Relaxed point defects in GeN2 (Pa-3)

Each is one defect in a periodic cell, named by the atoms that it adds and removes. Nearby atoms may have rearranged, and its site needn't be the most stable one. Unless it was free, the lattice is the bulk crystal's, which may come from another functional.

One N vacancy (Ge36N71, charge -2, atomic moments summing to 0.8 μB), loosely relaxed in r2SCAN:
107
Lattice="0 -4.6783 -9.3565 -9.3565 0 4.6783 -4.6783 9.3565 0" pbc="T T T"
N -4.315 4.211 -7.46
N -2.766 -2.754 -7.435
N -4.26 -0.424 -7.43
Ge -4.695 -2.342 -6.995
Ge -7.018 -0.024 -6.992
Ge -2.331 -0.009 -7.013
Ge -4.68 2.336 -7.019
Ge -7.019 4.68 -7.018
N -5.093 -4.258 -6.596
N -6.618 -1.933 -6.558
N -1.903 -1.925 -6.608
N -5.097 0.416 -6.593
N -6.607 2.741 -6.586
N -5.121 5.055 -6.607
N -7.441 -4.311 -5.135
N -9.003 -1.928 -5.136
N -4.278 -1.927 -5.081
N -7.434 0.408 -5.083
N -2.764 0.418 -5.101
N -8.933 2.755 -5.095
N -4.261 2.755 -5.101
N -7.44 5.095 -5.096
Ge -2.335 -2.341 -4.685
Ge -9.357 -0.004 -4.67
Ge -4.687 -0.01 -4.666
Ge -11.698 2.331 -4.69
Ge -7.019 2.333 -4.664
Ge -9.365 4.681 -4.677
Ge -4.669 4.684 -4.701
Ge -7.097 -2.389 -4.539
N -9.845 -2.771 -4.34
N -11.284 -0.42 -4.259
N -1.92 -0.418 -4.264
N -9.775 1.917 -4.26
N -5.097 1.921 -4.26
N -11.266 4.198 -4.345
N -6.592 4.259 -4.261
N -5.094 6.603 -4.275
N -5.105 -2.766 -4.228
N -6.601 -0.417 -4.24
N -8.93 -0.38 -2.763
N -4.245 -0.394 -2.751
N -12.111 1.916 -2.763
N -2.762 1.927 -2.779
N -4.261 4.258 -2.764
N -7.44 6.604 -2.759
N -7.43 1.916 -2.746
N -8.922 4.264 -2.748
Ge -9.259 -2.358 -2.416
Ge -11.7 4.768 -2.4
Ge -4.671 7.014 -2.356
Ge -4.738 -2.316 -2.301
Ge -6.989 -0.061 -2.305
Ge -2.341 -0.002 -2.345
Ge -9.359 2.35 -2.337
Ge -4.677 2.344 -2.345
Ge -7.015 4.687 -2.343
N -9.777 0.436 -1.921
N -5.064 0.465 -1.915
N -11.28 2.778 -1.935
N -6.595 2.764 -1.916
N -1.933 2.766 -1.94
N -9.722 5.102 -1.888
N -5.095 5.095 -1.924
N -6.593 7.434 -1.925
N -6.487 -1.812 -1.804
N -8.93 -1.916 -0.423
N -7.432 0.438 -0.392
N -2.766 0.414 -0.424
N -8.933 2.761 -0.413
N -4.26 2.766 -0.414
N -12.12 5.113 -0.406
N -7.424 5.094 -0.41
N -2.763 5.095 -0.424
N -8.895 7.436 -0.382
N -4.268 7.42 -0.431
Ge -11.672 7.04 -0.065
Ge -9.353 -0.008 -0.011
Ge -4.68 -0.003 -0.002
Ge -7.015 2.34 0.006
Ge -2.355 2.336 -0.007
Ge -11.696 2.352 -0.025
Ge -9.351 4.682 0.001
Ge -4.681 4.675 0.002
Ge -7.014 7.013 0.005
Ge -4.687 9.347 -0.003
N -9.777 1.92 0.414
N -5.096 1.927 0.427
N -11.277 4.265 0.412
N -6.59 4.253 0.429
N -9.752 6.6 0.436
N -5.103 6.583 0.41
N -6.603 8.933 0.413
N -6.594 -0.388 0.46
N -8.944 -0.423 1.91
N -7.443 1.924 1.928
N -8.938 4.257 1.923
N -12.107 6.595 1.897
N -7.436 6.58 1.931
N -8.933 8.938 1.923
Ge -7.018 0.001 2.337
Ge -9.365 2.336 2.329
Ge -11.694 4.684 2.321
Ge -9.358 7.014 2.34
N -9.782 0.412 2.746
N -11.277 7.421 2.745
N -9.774 5.096 2.764

One N vacancy (Ge36N71, charge -4, atomic moments summing to 0.8 μB), loosely relaxed in r2SCAN:
107
Lattice="0 -4.6783 -9.3565 -9.3565 0 4.6783 -4.6783 9.3565 0" pbc="T T T"
N -4.363 4.181 -7.47
N -2.774 -2.752 -7.431
N -4.254 -0.42 -7.432
Ge -4.706 -2.338 -6.985
Ge -7.013 -0.041 -6.982
Ge -2.32 -0.016 -7.014
Ge -4.68 2.336 -7.027
Ge -7.025 4.676 -7.014
N -5.095 -4.255 -6.599
N -6.605 -1.923 -6.575
N -1.899 -1.924 -6.609
N -5.091 0.42 -6.596
N -6.619 2.732 -6.59
N -5.169 5.006 -6.598
N -7.454 -4.36 -5.161
N -9.044 -1.924 -5.168
N -4.255 -1.927 -5.076
N -7.424 0.416 -5.083
N -2.763 0.423 -5.1
N -8.932 2.753 -5.096
N -4.258 2.76 -5.104
N -7.447 5.092 -5.09
Ge -2.327 -2.338 -4.7
Ge -9.348 -0.023 -4.665
Ge -4.688 -0.009 -4.665
Ge -11.692 2.324 -4.694
Ge -7.023 2.334 -4.672
Ge -9.383 4.682 -4.673
Ge -4.668 4.688 -4.719
N -9.881 -2.788 -4.385
N -11.258 4.148 -4.398
Ge -7.137 -2.443 -4.323
N -11.285 -0.422 -4.26
N -1.919 -0.41 -4.264
N -9.769 1.908 -4.264
N -5.094 1.928 -4.264
N -6.593 4.259 -4.259
N -5.096 6.613 -4.26
N -5.064 -2.774 -4.222
N -6.57 -0.377 -4.232
N -8.929 -0.341 -2.763
N -12.108 1.911 -2.762
N -2.771 1.929 -2.787
N -4.265 4.255 -2.766
N -7.429 6.608 -2.758
N -4.239 -0.395 -2.749
N -7.43 1.928 -2.746
N -8.91 4.264 -2.738
Ge -9.149 -2.379 -2.433
Ge -4.677 2.345 -2.352
Ge -11.719 4.894 -2.439
Ge -4.669 7.012 -2.354
Ge -4.725 -2.329 -2.302
Ge -6.993 -0.045 -2.318
Ge -2.341 0.001 -2.347
Ge -9.374 2.365 -2.338
Ge -7.014 4.688 -2.345
N -9.775 0.465 -1.918
N -5.059 0.466 -1.916
N -11.285 2.789 -1.938
N -6.59 2.769 -1.917
N -1.945 2.765 -1.947
N -9.684 5.107 -1.86
N -5.096 5.089 -1.922
N -6.588 7.437 -1.92
N -6.478 -1.799 -1.806
N -8.929 -1.887 -0.38
N -7.43 0.445 -0.395
N -2.783 0.404 -0.428
N -8.931 2.767 -0.41
N -4.26 2.761 -0.416
N -12.128 5.118 -0.38
N -7.412 5.092 -0.408
N -2.764 5.092 -0.425
N -8.895 7.437 -0.379
N -4.272 7.407 -0.436
Ge -11.684 7.038 -0.067
Ge -9.352 -0.003 -0.01
Ge -4.685 -0.007 -0.004
Ge -7.015 2.342 0.006
Ge -2.355 2.33 -0.005
Ge -11.695 2.365 -0.037
Ge -9.347 4.687 0
Ge -4.678 4.671 0.003
Ge -7.015 7.008 0.009
Ge -4.689 9.345 -0.003
N -9.775 1.926 0.417
N -5.096 1.923 0.423
N -11.278 4.27 0.429
N -6.58 4.252 0.427
N -9.754 6.603 0.438
N -5.106 6.568 0.402
N -6.617 8.927 0.408
N -6.595 -0.383 0.459
N -8.952 -0.423 1.902
N -7.435 1.934 1.916
N -8.937 4.26 1.914
N -12.107 6.587 1.89
N -7.442 6.567 1.932
N -8.938 8.939 1.923
Ge -7.025 0.007 2.342
Ge -9.363 2.338 2.335
Ge -11.695 4.677 2.321
Ge -9.361 7.01 2.341
N -9.787 0.406 2.742
N -11.275 7.409 2.733
N -9.771 5.095 2.76

One interstitial Ge atom (Ge37N72, charge +2), loosely relaxed in r2SCAN:
109
Lattice="0 -4.6783 -9.3565 -9.3565 0 4.6783 -4.6783 9.3565 0" pbc="T T T"
N -2.762 -2.711 -7.433
N -4.25 -0.407 -7.438
N -4.249 4.259 -7.406
N -7.479 1.867 -7.204
Ge -4.678 -2.319 -7.026
Ge -7.022 -0.023 -6.983
Ge -2.308 0.012 -7.02
Ge -4.468 2.315 -6.882
Ge -7.019 4.815 -6.929
N -5.082 -4.257 -6.61
N -6.592 -1.914 -6.61
N -1.909 -1.889 -6.604
N -5.084 0.432 -6.595
N -5.076 5.108 -6.565
N -6.553 2.799 -6.471
N -7.405 -4.241 -5.106
N -8.927 -1.886 -5.107
N -4.262 -1.907 -5.124
N -7.418 0.415 -5.074
N -2.754 0.435 -5.109
N -8.922 2.766 -5.087
N -7.435 5.108 -5.08
N -4.225 2.767 -5.032
Ge -9.277 -4.596 -4.675
Ge -7.03 -2.319 -4.701
Ge -2.334 -2.31 -4.725
Ge -9.344 0.016 -4.674
Ge -4.668 0.006 -4.675
Ge -11.651 2.358 -4.68
Ge -9.358 4.668 -4.69
Ge -4.657 4.701 -4.662
Ge -7.004 2.323 -4.626
N -5.112 -2.755 -4.32
N -9.755 -2.72 -4.269
N -11.261 -0.407 -4.256
N -1.919 -0.403 -4.276
N -11.259 4.276 -4.26
N -6.581 4.26 -4.273
N -5.093 6.603 -4.264
N -6.583 -0.422 -4.241
N -9.758 1.929 -4.249
N -5.075 1.92 -4.228
N -7.464 6.569 -2.883
N -7.475 -2.766 -2.784
N -8.931 -0.412 -2.758
N -4.253 -0.42 -2.755
N -8.94 4.26 -2.786
N -12.026 1.935 -2.729
N -7.427 1.902 -2.747
N -2.745 1.926 -2.741
N -4.256 4.269 -2.741
Ge -4.864 -2.306 -2.469
Ge -2.316 0.034 -2.367
Ge -6.997 4.557 -2.423
Ge -4.641 7.019 -2.353
Ge -9.349 -2.323 -2.346
Ge -7.028 0 -2.331
Ge -9.343 2.335 -2.327
Ge -4.659 2.332 -2.324
Ge -11.686 4.685 -2.336
N -6.542 7.496 -2.145
N -6.665 -1.924 -1.943
N -9.762 0.424 -1.914
N -5.087 0.419 -1.912
N -6.575 2.725 -1.918
N -11.217 2.778 -1.888
N -1.908 2.765 -1.911
N -9.767 5.11 -1.945
N -5.109 5.109 -1.907
Ge -7.53 6.703 -0.826
N -7.528 4.881 -0.541
N -9.171 7.455 -0.545
N -8.936 -1.917 -0.423
N -7.432 0.419 -0.416
N -2.732 0.408 -0.393
N -8.937 2.733 -0.404
N -4.25 2.763 -0.416
N -12.113 5.092 -0.413
N -2.744 5.113 -0.412
N -4.196 7.469 -0.398
Ge -9.349 -0.004 0.002
Ge -4.682 0.022 0.004
Ge -11.663 2.332 0.029
Ge -7.012 2.326 0.011
Ge -2.325 2.365 -0.005
Ge -9.417 4.609 0.002
Ge -4.655 4.668 0.002
Ge -11.721 7.011 0.007
N -6.593 -0.422 0.418
N -9.766 1.899 0.435
N -5.087 1.928 0.422
N -11.289 4.254 0.433
N -6.606 4.283 0.4
N -9.82 6.578 0.404
N -6.486 9.17 0.548
N -4.842 6.59 0.551
Ge -6.48 7.348 0.844
N -8.918 -0.417 1.93
N -7.43 1.925 1.917
N -8.937 4.27 1.914
N -12.107 6.6 1.929
N -8.908 8.938 1.912
Ge -7.004 0.005 2.326
Ge -9.347 2.345 2.342
Ge -11.69 4.686 2.359
Ge -9.376 7.027 2.36
N -9.758 0.419 2.771
N -9.776 5.106 2.755
N -11.266 7.447 2.754

One interstitial Ge atom (Ge37N72, charge +4), relaxed in r2SCAN:
109
Lattice="0 -4.6783 -9.3565 -9.3565 0 4.6783 -4.6783 9.3565 0" pbc="T T T"
Ge -5.051 3.781 -8.809
N -2.752 -2.762 -7.428
N -4.25 -0.439 -7.44
N -4.24 4.225 -7.247
Ge -4.675 -2.344 -7.016
Ge -2.324 -0.011 -7.018
Ge -7.084 4.696 -6.941
Ge -4.632 2.193 -6.811
N -5.089 -4.262 -6.6
N -6.61 -1.908 -6.594
N -1.913 -1.924 -6.591
N -5.09 0.36 -6.584
N -6.573 2.749 -6.621
N -5.114 5.106 -6.561
N -7.222 -4.204 -5.149
N -8.904 -1.862 -5.11
N -4.233 -1.918 -5.099
N -7.425 0.434 -5.101
N -2.751 0.421 -5.101
N -8.929 2.769 -5.106
N -7.433 5.1 -5.071
N -4.254 2.748 -5.03
Ge -2.334 -2.329 -4.672
Ge -4.649 -0.011 -4.651
Ge -9.348 0.07 -4.671
Ge -11.647 2.303 -4.688
Ge -7.013 2.337 -4.663
Ge -9.33 4.671 -4.667
Ge -6.865 -2.238 -4.638
Ge -4.679 4.678 -4.637
N -5.051 -2.756 -4.25
N -11.272 -0.414 -4.263
N -6.579 -0.379 -4.251
N -1.91 -0.416 -4.265
N -9.762 1.941 -4.259
N -6.591 4.252 -4.253
N -5.1 6.601 -4.268
N -9.853 -2.58 -4.172
N -5.097 1.9 -4.225
N -11.289 4.251 -4.248
N -7.435 -2.759 -2.775
N -8.928 -0.407 -2.767
N -12.121 1.93 -2.757
N -7.435 1.921 -2.759
N -2.751 1.908 -2.756
N -8.933 4.261 -2.766
N -7.431 6.596 -2.754
N -4.268 -0.427 -2.747
N -4.258 4.247 -2.744
Ge -2.379 -0.015 -2.367
Ge -4.691 6.979 -2.392
Ge -9.34 -2.302 -2.288
Ge -4.678 -2.34 -2.341
Ge -7.019 0.014 -2.334
Ge -9.349 2.349 -2.342
Ge -4.683 2.327 -2.337
Ge -11.652 4.691 -2.313
Ge -7.013 4.662 -2.346
N -6.602 -1.92 -1.926
N -9.774 0.429 -1.935
N -5.099 0.415 -1.913
N -1.911 2.747 -1.921
N -11.28 2.769 -1.923
N -6.597 2.755 -1.921
N -9.764 5.103 -1.933
N -5.103 5.083 -1.913
N -6.597 7.435 -1.905
N -8.934 2.776 -0.453
N -4.176 7.257 -0.511
N -8.932 -1.923 -0.411
N -7.441 0.424 -0.427
N -2.742 0.425 -0.432
N -4.269 2.734 -0.421
N -12.122 5.092 -0.415
N -7.453 5.055 -0.429
N -2.759 5.09 -0.416
N -8.982 7.432 -0.43
Ge -9.353 -0.001 -0.041
Ge -4.703 0.005 -0.013
Ge -11.693 2.337 0.001
Ge -7.018 2.339 -0.016
Ge -2.385 2.373 0.007
Ge -4.682 4.604 -0.009
Ge -9.383 4.685 -0.028
Ge -7.17 6.913 -0.044
Ge -11.698 7.005 -0.008
N -6.599 -0.424 0.391
N -9.776 1.929 0.354
N -5.102 1.906 0.427
N -6.607 4.243 0.421
N -11.28 4.254 0.422
N -5.127 6.536 0.426
N -9.799 6.594 0.419
N -6.815 8.881 0.47
N -8.916 -0.429 1.881
N -7.457 1.928 1.939
N -8.941 4.315 1.905
N -12.118 6.6 1.911
N -7.421 6.583 1.913
N -8.944 8.939 1.92
Ge -9.396 2.48 2.139
Ge -6.948 -0.019 2.262
Ge -11.707 4.687 2.339
Ge -7.016 4.677 2.338
Ge -9.357 7.02 2.336
N -9.79 0.453 2.57
N -11.279 7.438 2.748
N -9.781 5.115 2.761
Ge -8.988 0.88 4.141

One interstitial Ge atom (Ge37N72, charge -2), loosely relaxed in r2SCAN:
109
Lattice="0 -4.6783 -9.3565 -9.3565 0 4.6783 -4.6783 9.3565 0" pbc="T T T"
N -4.25 -0.427 -7.457
N -2.819 -2.803 -7.439
N -4.371 4.133 -7.431
Ge -4.673 -2.356 -7.004
Ge -7.011 0.015 -6.981
Ge -2.338 -0.023 -7.046
Ge -4.692 2.305 -7.015
Ge -7.067 4.616 -7.006
N -5.101 -4.272 -6.569
N -1.997 -1.972 -6.591
N -6.59 -1.919 -6.619
N -5.07 0.421 -6.626
N -6.607 2.73 -6.59
N -5.214 4.947 -6.582
N -9.085 -2 -5.19
N -7.456 -4.367 -5.143
N -4.232 -1.945 -5.081
N -2.735 0.407 -5.118
N -7.378 0.474 -5.096
N -8.943 2.754 -5.088
N -4.222 2.796 -5.104
N -7.435 5.08 -5.083
Ge -7.082 -2.51 -4.869
Ge -2.351 -2.358 -4.677
Ge -9.388 -0.072 -4.709
Ge -4.623 0.031 -4.692
Ge -11.695 2.317 -4.676
Ge -6.99 2.355 -4.688
Ge -4.667 4.676 -4.683
Ge -9.346 4.67 -4.648
N -9.93 -2.826 -4.361
N -11.322 -0.428 -4.297
N -1.904 -0.436 -4.276
N -6.379 -0.119 -4.305
N -9.764 1.886 -4.261
N -5.046 1.98 -4.258
N -11.289 4.216 -4.258
N -5.087 6.59 -4.261
N -5.021 -2.81 -4.228
N -6.586 4.26 -4.244
Ge -7.287 -1.448 -2.976
N -9.238 -0.657 -2.9
N -7.927 -3.163 -2.795
N -12.113 1.896 -2.764
N -2.754 1.919 -2.792
N -7.42 2.073 -2.753
N -4.247 4.281 -2.758
N -4.217 -0.386 -2.746
N -8.932 4.222 -2.743
N -7.403 6.598 -2.743
Ge -9.565 -2.525 -2.357
Ge -9.357 2.322 -2.358
Ge -4.62 2.391 -2.363
Ge -2.329 -0.014 -2.344
Ge -11.744 4.676 -2.308
Ge -7.006 4.701 -2.33
Ge -9.286 6.978 -2.293
Ge -4.66 7.013 -2.348
Ge -6.841 0.445 -2.082
N -9.76 0.327 -1.972
N -1.94 2.757 -1.952
N -4.957 0.515 -1.877
N -11.271 2.73 -1.933
N -6.563 2.859 -1.884
N -9.769 5.059 -1.916
N -5.085 5.113 -1.921
N -6.568 7.431 -1.91
N -6.167 -1.845 -1.594
N -8.933 -1.939 -0.447
N -2.775 0.386 -0.421
N -8.931 2.735 -0.431
N -4.269 2.766 -0.417
N -12.095 5.072 -0.388
N -7.426 5.096 -0.407
N -2.792 5.095 -0.443
N -4.26 7.418 -0.423
N -7.407 0.499 -0.255
N -8.822 7.408 -0.315
Ge -9.34 -0.049 -0.029
Ge -4.655 -0.046 0.019
Ge -11.684 2.331 -0.016
Ge -2.388 2.319 -0.033
Ge -9.351 4.674 0.003
Ge -4.676 4.677 -0.006
Ge -11.635 6.992 -0.032
Ge -6.99 7.005 0.035
Ge -4.711 9.33 0.021
Ge -7.012 2.393 0.077
N -9.772 1.886 0.389
N -5.1 1.923 0.423
N -11.26 4.234 0.442
N -6.59 4.271 0.44
N -5.091 6.573 0.409
N -6.611 8.92 0.425
N -6.573 -0.385 0.512
N -9.698 6.575 0.485
N -8.937 -0.443 1.903
N -7.445 1.924 1.923
N -8.93 4.233 1.918
N -12.094 6.584 1.907
N -7.431 6.569 1.94
N -8.953 8.917 1.949
Ge -7.009 -0.043 2.345
Ge -9.398 2.313 2.312
Ge -11.688 4.674 2.33
Ge -9.342 6.988 2.364
N -9.78 0.386 2.738
N -9.766 5.072 2.758
N -11.264 7.403 2.764

One interstitial Ge atom (Ge37N72, charge +3, atomic moments summing to 0.9 μB), loosely relaxed in r2SCAN:
109
Lattice="0 -4.6783 -9.3565 -9.3565 0 4.6783 -4.6783 9.3565 0" pbc="T T T"
Ge -5.024 3.813 -8.823
N -2.746 -2.77 -7.429
N -4.249 -0.439 -7.434
N -4.241 4.178 -7.225
Ge -4.667 -2.345 -7.015
Ge -2.321 -0.014 -7.019
Ge -7.084 4.683 -6.94
Ge -4.637 2.204 -6.817
N -5.09 -4.26 -6.604
N -6.599 -1.9 -6.604
N -1.911 -1.929 -6.59
N -5.09 0.365 -6.579
N -6.582 2.738 -6.605
N -5.117 5.092 -6.552
N -7.221 -4.164 -5.176
N -4.23 -1.918 -5.095
N -8.898 -1.842 -5.119
N -7.42 0.436 -5.1
N -2.749 0.42 -5.1
N -8.934 2.767 -5.106
N -7.438 5.097 -5.07
N -4.255 2.74 -5.026
Ge -2.332 -2.332 -4.673
Ge -6.871 -2.239 -4.652
Ge -9.347 0.061 -4.675
Ge -11.66 2.308 -4.689
Ge -7.017 2.336 -4.659
Ge -9.34 4.673 -4.667
Ge -4.648 -0.011 -4.649
Ge -4.684 4.679 -4.64
N -11.274 -0.415 -4.263
N -6.578 -0.382 -4.25
N -1.908 -0.419 -4.263
N -9.769 1.938 -4.262
N -11.296 4.27 -4.264
N -5.1 6.601 -4.263
N -5.054 -2.752 -4.247
N -9.838 -2.565 -4.187
N -5.099 1.897 -4.218
N -6.596 4.25 -4.25
N -7.439 -2.762 -2.778
N -8.924 -0.409 -2.765
N -12.119 1.922 -2.758
N -7.437 1.921 -2.758
N -2.753 1.912 -2.753
N -8.937 4.262 -2.767
N -7.428 6.599 -2.75
N -4.26 -0.427 -2.746
N -4.262 4.249 -2.746
Ge -2.366 -0.008 -2.359
Ge -4.687 6.987 -2.383
Ge -9.344 -2.312 -2.298
Ge -7.017 0.013 -2.333
Ge -9.351 2.348 -2.345
Ge -4.682 2.328 -2.334
Ge -11.666 4.683 -2.32
Ge -7.016 4.662 -2.347
Ge -9.355 7.016 -2.34
N -6.603 -1.923 -1.929
N -9.77 0.427 -1.933
N -5.096 0.414 -1.913
N -11.279 2.763 -1.926
N -6.596 2.755 -1.921
N -1.912 2.754 -1.921
N -9.772 5.103 -1.934
N -5.108 5.084 -1.914
N -6.592 7.438 -1.901
N -8.934 2.779 -0.461
N -4.192 7.24 -0.496
N -8.932 -1.926 -0.417
N -7.435 0.426 -0.43
N -2.734 0.407 -0.415
N -4.262 2.738 -0.418
N -12.124 5.095 -0.416
N -7.454 5.057 -0.43
N -2.758 5.091 -0.416
N -8.979 7.428 -0.432
Ge -9.347 -0.003 -0.038
Ge -4.691 0.004 -0.013
Ge -11.694 2.339 0
Ge -7.016 2.339 -0.021
Ge -2.371 2.368 0.01
Ge -4.684 4.614 -0.004
Ge -9.384 4.686 -0.03
Ge -7.164 6.915 -0.029
Ge -11.7 7.008 -0.007
N -9.777 1.936 0.349
N -6.593 -0.421 0.391
N -5.097 1.909 0.426
N -6.611 4.24 0.42
N -11.283 4.257 0.422
N -5.133 6.519 0.438
N -9.802 6.594 0.416
N -6.812 8.84 0.497
N -8.915 -0.415 1.874
N -7.449 1.938 1.925
N -8.941 4.311 1.899
N -12.12 6.605 1.911
N -7.431 6.576 1.924
N -8.942 8.937 1.924
Ge -9.392 2.471 2.141
Ge -6.948 -0.007 2.26
Ge -11.71 4.69 2.34
Ge -7.015 4.677 2.339
Ge -9.364 7.021 2.336
N -9.791 0.498 2.547
N -9.781 5.115 2.754
N -11.285 7.446 2.75
Ge -9.01 0.856 4.147

One interstitial N atom (Ge36N73, charge +1), loosely relaxed in r2SCAN:
109
Lattice="0 -4.6783 -9.3565 -9.3565 0 4.6783 -4.6783 9.3565 0" pbc="T T T"
N -2.784 -2.759 -7.448
N -4.27 -0.416 -7.439
N -4.23 4.285 -7.427
Ge -4.671 -2.344 -7.029
Ge -2.373 0.021 -7.021
Ge -4.686 2.354 -7.013
Ge -7.012 4.68 -7.019
N -6.604 -1.912 -6.665
N -5.094 -4.257 -6.598
N -1.99 -1.903 -6.599
N -5.105 0.422 -6.6
N -6.597 2.763 -6.594
N -5.081 5.124 -6.605
N -9.033 -1.909 -5.163
N -7.42 -4.273 -5.141
N -4.277 -1.925 -5.091
N -7.444 0.415 -5.095
N -2.771 0.415 -5.095
N -8.934 2.763 -5.091
N -4.258 2.756 -5.098
N -7.43 5.1 -5.094
Ge -7.031 -2.319 -4.862
Ge -9.344 -4.652 -4.674
Ge -2.349 -2.342 -4.67
Ge -9.379 0.011 -4.682
Ge -4.683 -0.005 -4.681
Ge -11.695 2.347 -4.679
Ge -7.012 2.341 -4.681
Ge -2.349 2.321 -4.661
Ge -9.349 4.686 -4.675
Ge -4.676 4.683 -4.679
N -9.857 -2.73 -4.357
N -11.296 -0.411 -4.257
N -6.603 -0.434 -4.273
N -1.928 -0.427 -4.264
N -9.777 1.93 -4.256
N -5.098 1.918 -4.262
N -11.27 4.279 -4.254
N -6.587 4.258 -4.262
N -5.09 6.602 -4.27
N -5.122 -2.755 -4.245
N -7.907 -2.65 -3.215
N -4.262 -0.43 -2.753
N -12.123 1.92 -2.759
N -7.429 1.908 -2.762
N -2.772 1.912 -2.762
N -8.892 4.239 -2.751
N -4.257 4.257 -2.76
N -7.402 6.589 -2.754
N -8.986 -0.38 -2.737
N -6.989 -2.883 -2.421
Ge -9.526 -2.249 -2.345
Ge -7.036 0 -2.345
Ge -2.334 -0.004 -2.337
Ge -9.334 2.33 -2.337
Ge -4.684 2.331 -2.348
Ge -11.615 4.553 -2.283
Ge -6.991 4.661 -2.336
Ge -9.249 6.998 -2.309
Ge -4.681 7.022 -2.334
N -5.105 0.406 -1.92
N -9.807 0.458 -1.908
N -11.267 2.714 -1.907
N -6.591 2.742 -1.924
N -1.944 2.751 -1.934
N -9.71 5.052 -1.892
N -5.092 5.097 -1.923
N -6.583 7.437 -1.914
N -6.46 -1.88 -1.739
N -8.931 -1.921 -0.442
N -7.438 0.406 -0.421
N -2.763 0.414 -0.422
N -8.933 2.749 -0.417
N -4.275 2.756 -0.428
N -12.099 5.085 -0.379
N -7.42 5.098 -0.417
N -2.769 5.109 -0.419
N -8.904 7.425 -0.384
N -4.253 7.45 -0.416
Ge -9.363 -0.004 0.001
Ge -4.67 -0.007 0.002
Ge -7.016 2.333 -0.011
Ge -2.382 2.347 -0.024
Ge -9.327 4.667 0.015
Ge -4.683 4.685 -0.001
Ge -6.994 7.02 0.013
Ge -11.678 7.008 0.108
N -6.6 -0.418 0.432
N -9.778 1.913 0.413
N -5.103 1.915 0.414
N -11.265 4.241 0.439
N -6.588 4.257 0.418
N -9.744 6.593 0.443
N -5.085 6.61 0.423
N -6.589 8.943 0.421
N -8.938 -0.424 1.91
N -7.447 1.913 1.887
N -8.934 4.261 1.926
N -7.429 6.608 1.923
N -8.932 8.94 1.924
N -12.113 6.592 1.952
Ge -7.014 -0.009 2.332
Ge -9.383 2.332 2.304
Ge -7.018 4.702 2.324
Ge -11.699 4.665 2.35
Ge -9.344 7.02 2.354
N -9.775 0.414 2.746
N -9.777 5.1 2.757
N -11.268 7.436 2.77

One interstitial N atom (Ge36N73, charge +3), loosely relaxed in r2SCAN:
109
Lattice="0 -4.6783 -9.3565 -9.3565 0 4.6783 -4.6783 9.3565 0" pbc="T T T"
N -2.704 -2.767 -7.464
N -4.244 -0.424 -7.438
N -4.219 4.309 -7.268
Ge -4.668 -2.332 -7.02
Ge -7.014 0.001 -7.01
Ge -2.327 0.002 -7.022
Ge -4.69 2.285 -7.006
Ge -7.036 4.678 -6.987
N -5.11 -4.248 -6.579
N -6.57 -1.911 -6.594
N -1.877 -1.924 -6.622
N -5.087 0.406 -6.599
N -6.594 2.765 -6.606
N -5.078 5.111 -6.604
N -8.827 -1.867 -5.097
N -4.227 -1.906 -5.103
N -7.423 0.447 -5.095
N -2.749 0.432 -5.116
N -8.946 2.785 -5.088
N -4.256 2.778 -5.09
N -7.425 5.108 -5.096
N -7.42 -4.1 -4.961
Ge -2.333 -2.336 -4.693
Ge -9.337 0.033 -4.662
Ge -4.657 0.025 -4.689
Ge -11.675 2.342 -4.658
Ge -7.017 2.352 -4.672
Ge -9.347 4.699 -4.663
Ge -6.889 -2.204 -4.649
Ge -4.651 4.674 -4.619
N -8.711 -4.015 -4.322
N -9.478 -2.805 -4.276
N -11.25 -0.439 -4.255
N -1.916 -0.423 -4.289
N -5.088 1.935 -4.268
N -6.584 4.267 -4.266
N -5.089 6.592 -4.282
N -5.058 -2.734 -4.249
N -6.566 -0.354 -4.247
N -9.779 1.948 -4.246
N -11.313 4.31 -4.207
N -8.923 -0.396 -2.752
N -4.275 -0.412 -2.767
N -12.117 1.947 -2.759
N -7.437 1.934 -2.756
N -2.757 1.924 -2.754
N -8.938 4.272 -2.753
N -7.429 6.598 -2.757
N -7.385 -2.712 -2.719
N -4.247 4.248 -2.739
Ge -2.408 0.006 -2.431
Ge -4.672 6.93 -2.409
Ge -9.285 -2.272 -2.266
Ge -7 0.034 -2.323
Ge -4.687 2.341 -2.341
Ge -9.349 2.355 -2.327
Ge -11.642 4.717 -2.261
Ge -7.02 4.669 -2.341
Ge -9.342 7.028 -2.321
N -6.561 -1.882 -1.88
N -9.771 0.433 -1.92
N -5.095 0.433 -1.924
N -1.907 2.734 -1.901
N -11.274 2.776 -1.912
N -6.597 2.767 -1.917
N -9.752 5.114 -1.9
N -5.1 5.079 -1.914
N -6.591 7.438 -1.913
N -8.917 -1.915 -0.4
N -7.438 0.432 -0.415
N -2.802 0.423 -0.44
N -8.934 2.764 -0.408
N -4.283 2.755 -0.418
N -12.104 5.116 -0.374
N -7.447 5.066 -0.416
N -2.749 5.082 -0.407
N -4.264 7.309 -0.45
N -8.95 7.437 -0.403
Ge -5.122 8.895 -0.413
Ge -9.352 0.015 -0.017
Ge -4.702 0.009 0
Ge -7.02 2.345 0.002
Ge -2.433 2.346 -0.026
Ge -11.682 2.351 0.003
Ge -9.36 4.67 0.02
Ge -4.686 4.651 0.01
Ge -7.112 6.925 0.015
Ge -11.673 7.024 0.022
N -6.599 -0.409 0.418
N -9.767 1.925 0.431
N -5.107 1.916 0.43
N -6.605 4.244 0.431
N -5.124 6.542 0.434
N -9.781 6.601 0.442
N -6.717 8.896 0.429
N -11.269 4.261 0.452
N -8.935 -0.447 1.882
N -8.932 4.269 1.939
N -12.108 6.604 1.937
N -7.443 6.596 1.934
N -8.953 8.949 1.932
N -7.426 1.921 1.952
Ge -7.013 0.007 2.277
Ge -9.337 2.367 2.331
Ge -11.679 4.679 2.364
Ge -9.359 7.029 2.36
N -9.833 0.401 2.646
N -9.77 5.102 2.782
N -11.3 7.46 2.785
